Relaxed surfaces of TlGa8In9Cu18O36 (P-3m1)

Miller indices refer to the conventional cell with roughly a = 9.5 Å, c = 11.6 Å. A slab's termination, or an adsorbate's site, needn't be the most stable one. Unless it was free, the lattice is the bulk crystal's, which may come from another functional.

A (10-10) slab (36 Cu, 16 Ga, 18 In, 72 O and 2 Tl atoms), relaxed in r2SCAN with the first 66 atoms held:
144
Lattice="9.4892 0 0 0 11.5377 0 0 0 30.0329" pbc="T T F"
O 4.745 4.789 11.538
Cu 4.745 2.958 11.62
Cu 1.554 2.952 11.747
Cu 7.936 2.952 11.747
O 1.574 1.116 11.759
O 4.745 1.128 11.76
O 7.915 1.116 11.759
O 1.56 4.782 11.75
O 7.93 4.782 11.75
O 2.968 6.749 12.563
O 6.521 6.749 12.563
Cu 3.039 8.58 12.604
Cu 6.45 8.58 12.604
O 0 6.705 12.667
Cu 0 8.551 12.67
O 0 10.392 12.683
O 3.161 10.41 12.675
O 6.328 10.41 12.675
In 1.578 0 13.589
In 4.745 0 13.589
In 7.911 0 13.589
Ga 1.523 5.769 13.589
Tl 4.745 5.769 13.589
Ga 7.966 5.769 13.589
O 0 1.145 14.496
O 3.161 1.128 14.504
O 6.328 1.128 14.504
Cu 0 2.986 14.508
O 0 4.833 14.512
Cu 3.039 2.958 14.574
Cu 6.45 2.958 14.574
O 2.968 4.789 14.615
O 6.521 4.789 14.615
O 1.56 6.756 15.428
O 7.93 6.756 15.428
Cu 1.554 8.586 15.431
Cu 7.936 8.586 15.431
O 1.574 10.422 15.42
O 4.745 10.41 15.418
O 7.915 10.422 15.42
O 4.745 6.749 15.641
Cu 4.745 8.58 15.558
In 0 0.029 16.328
In 3.161 0 16.331
In 6.328 0 16.331
Ga 0 5.824 16.328
Ga 3.134 5.769 16.379
Ga 6.355 5.769 16.379
O 1.587 1.145 17.245
O 7.902 1.145 17.245
Cu 1.576 2.986 17.238
Cu 7.913 2.986 17.238
O 1.573 4.833 17.237
O 7.916 4.833 17.237
O 4.745 1.116 17.25
Cu 4.745 2.952 17.274
O 4.745 4.782 17.267
O 0 6.756 18.129
Cu 0 8.586 18.122
O 0 10.422 18.146
O 3.171 6.705 18.159
O 6.318 6.705 18.159
Cu 3.168 8.551 18.158
Cu 6.321 8.551 18.158
O 3.157 10.392 18.151
O 6.332 10.392 18.151
O 0 10.378 7.017
O 3.166 10.411 6.998
O 6.323 10.411 6.998
Cu 0 8.562 7.347
Cu 3.161 8.598 7.344
Cu 6.328 8.598 7.344
O 0 6.717 7.508
O 3.157 6.761 7.531
O 6.332 6.761 7.531
In 1.58 11.357 7.921
In 4.745 11.38 7.917
In 7.909 11.357 7.921
Ga 1.574 6.013 8.361
Ga 7.916 6.013 8.361
Ga 4.745 6.075 8.365
O 0 1.093 8.789
O 3.157 1.11 8.791
O 6.332 1.11 8.791
Cu 0 2.935 9.068
Cu 3.14 2.955 9.062
Cu 6.349 2.955 9.062
O 0 4.788 9.148
O 3.126 4.814 9.118
O 6.364 4.814 9.118
O 1.586 10.457 9.886
O 4.745 10.479 9.88
O 7.903 10.457 9.886
Cu 1.565 8.625 10.042
Cu 7.924 8.625 10.042
Cu 4.745 8.65 10.022
O 1.55 6.78 10.107
O 4.745 6.816 10.116
O 7.939 6.78 10.107
In 0 0.033 10.774
In 3.161 0.056 10.772
In 6.328 0.056 10.772
Ga 0 5.718 10.918
Ga 3.117 5.742 10.871
Ga 6.372 5.742 10.871
Ga 1.572 5.773 18.985
Ga 4.745 5.754 18.95
Ga 7.917 5.773 18.985
In 1.581 11.486 19.136
In 4.745 11.458 19.136
In 7.908 11.486 19.136
O 0 4.756 19.707
Cu 0 2.925 19.795
O 3.164 4.713 19.751
O 6.325 4.713 19.751
Cu 3.176 2.879 19.852
Cu 6.313 2.879 19.852
O 0 1.094 20.02
O 3.169 1.051 20.027
O 6.32 1.051 20.027
O 4.745 6.72 20.706
O 1.766 6.753 20.725
O 7.723 6.753 20.725
Cu 1.689 8.597 20.834
Cu 4.745 8.578 20.803
Cu 7.801 8.597 20.834
O 1.576 10.436 21.123
O 4.745 10.411 21.122
O 7.913 10.436 21.123
Ga 3.238 5.541 21.474
Ga 6.252 5.541 21.474
Tl 0 5.549 21.859
In 0 0.212 21.984
In 3.168 0.151 21.989
In 6.322 0.151 21.989
O 4.745 4.78 22.332
Cu 4.745 2.944 22.546
Cu 1.783 2.946 22.639
Cu 7.706 2.946 22.639
O 1.899 4.774 22.581
O 7.591 4.774 22.581
O 1.599 1.133 22.912
O 4.745 1.127 22.902
O 7.89 1.133 22.912

A (10-10) slab (36 Cu, 16 Ga, 18 In, 72 O and 2 Tl atoms), relaxed in r2SCAN:
144
Lattice="9.4892 0 0 0 11.5377 0 0 0 29.9873" pbc="T T F"
O 4.745 10.423 6.902
O 1.577 10.296 7.011
O 7.912 10.296 7.011
Cu 1.546 8.488 7.39
Cu 7.943 8.488 7.39
Cu 4.745 8.644 7.355
O 1.544 6.642 7.591
O 7.945 6.642 7.591
O 4.745 6.853 7.701
In 0 11.301 7.888
In 3.155 11.315 7.877
In 6.334 11.315 7.877
Ga 3.141 6.043 8.42
Ga 6.348 6.043 8.42
Ga 0 5.905 8.526
O 1.576 1.078 8.717
O 4.745 1.056 8.735
O 7.913 1.078 8.717
Cu 4.745 2.892 8.886
O 4.745 4.728 8.907
Cu 1.532 2.909 9.092
Cu 7.957 2.909 9.092
O 1.524 4.745 9.312
O 7.965 4.745 9.312
O 0 10.447 9.868
O 3.158 10.446 9.855
O 6.331 10.446 9.855
Cu 0 8.616 10.1
Cu 3.046 8.62 10.083
Cu 6.443 8.62 10.083
O 2.984 6.775 10.177
O 6.505 6.775 10.177
O 0 6.769 10.25
In 1.579 0.071 10.719
In 4.745 0.051 10.724
In 7.91 0.071 10.719
Tl 4.745 5.553 11.016
Ga 1.521 5.744 11.079
Ga 7.968 5.744 11.079
O 0 1.144 11.702
O 3.164 1.115 11.711
O 6.325 1.115 11.711
Cu 3.016 2.917 11.932
Cu 6.474 2.917 11.932
Cu 0 2.969 11.864
O 0 4.81 11.973
O 2.942 4.735 12.053
O 6.548 4.735 12.053
O 4.745 10.429 12.601
O 1.574 10.456 12.601
O 7.915 10.456 12.601
Cu 1.564 8.617 12.688
Cu 4.745 8.59 12.741
Cu 7.925 8.617 12.688
O 1.566 6.778 12.817
O 7.923 6.778 12.817
O 4.745 6.759 12.942
In 0 0.005 13.573
In 3.163 11.508 13.579
In 6.326 11.508 13.579
Ga 0 5.823 13.7
Ga 3.138 5.8 13.716
Ga 6.351 5.8 13.716
O 1.588 1.115 14.527
O 4.745 1.088 14.532
O 7.901 1.115 14.527
Cu 4.745 2.928 14.546
Cu 1.576 2.957 14.529
Cu 7.914 2.957 14.529
O 1.571 4.808 14.557
O 4.745 4.767 14.551
O 7.918 4.808 14.557
O 3.174 6.73 15.43
O 6.316 6.73 15.43
O 0 6.77 15.436
Cu 0 8.61 15.441
Cu 3.169 8.581 15.458
Cu 6.32 8.581 15.458
O 0 10.45 15.456
O 3.157 10.423 15.461
O 6.333 10.423 15.461
Ga 1.606 5.737 16.271
Ga 4.745 5.714 16.287
Ga 7.883 5.737 16.271
In 1.581 0.03 16.409
In 7.908 0.03 16.409
In 4.745 11.533 16.414
O 0 4.779 17.045
Cu 0 2.948 17.246
O 3.179 4.76 17.17
O 6.311 4.76 17.17
Cu 3.181 2.921 17.3
Cu 6.308 2.921 17.3
O 0 1.108 17.387
O 3.171 1.082 17.387
O 6.319 1.082 17.387
O 1.803 6.803 17.935
O 7.686 6.803 17.935
O 4.745 6.728 18.014
Cu 1.729 8.621 18.055
Cu 4.745 8.568 18.123
Cu 7.76 8.621 18.055
O 1.58 10.423 18.276
O 4.745 10.394 18.285
O 7.909 10.423 18.276
Ga 3.223 5.793 18.908
Ga 6.266 5.793 18.908
Tl 0 5.985 18.972
In 0 11.486 19.263
In 3.165 11.467 19.269
In 6.324 11.467 19.269
O 4.745 4.769 19.737
O 1.761 4.763 19.81
O 7.729 4.763 19.81
Cu 1.699 2.918 19.905
Cu 4.745 2.921 19.888
Cu 7.791 2.918 19.905
O 1.587 1.092 20.132
O 4.745 1.091 20.119
O 7.903 1.092 20.132
O 3.221 6.793 20.676
O 6.269 6.793 20.676
Cu 3.212 8.629 20.896
Cu 6.277 8.629 20.896
O 0 6.81 21.081
Cu 0 8.646 21.101
O 0 10.481 21.252
O 3.168 10.46 21.27
O 6.321 10.46 21.27
Ga 4.745 5.633 21.461
Ga 1.603 5.495 21.568
Ga 7.886 5.495 21.568
In 1.589 0.223 22.111
In 4.745 0.237 22.099
In 7.9 0.223 22.111
O 0 4.685 22.286
O 3.201 4.896 22.396
O 6.289 4.896 22.396
Cu 0 2.893 22.632
Cu 3.199 3.05 22.597
Cu 6.291 3.05 22.597
O 3.167 1.241 22.976
O 6.322 1.241 22.976
O 0 1.115 23.085
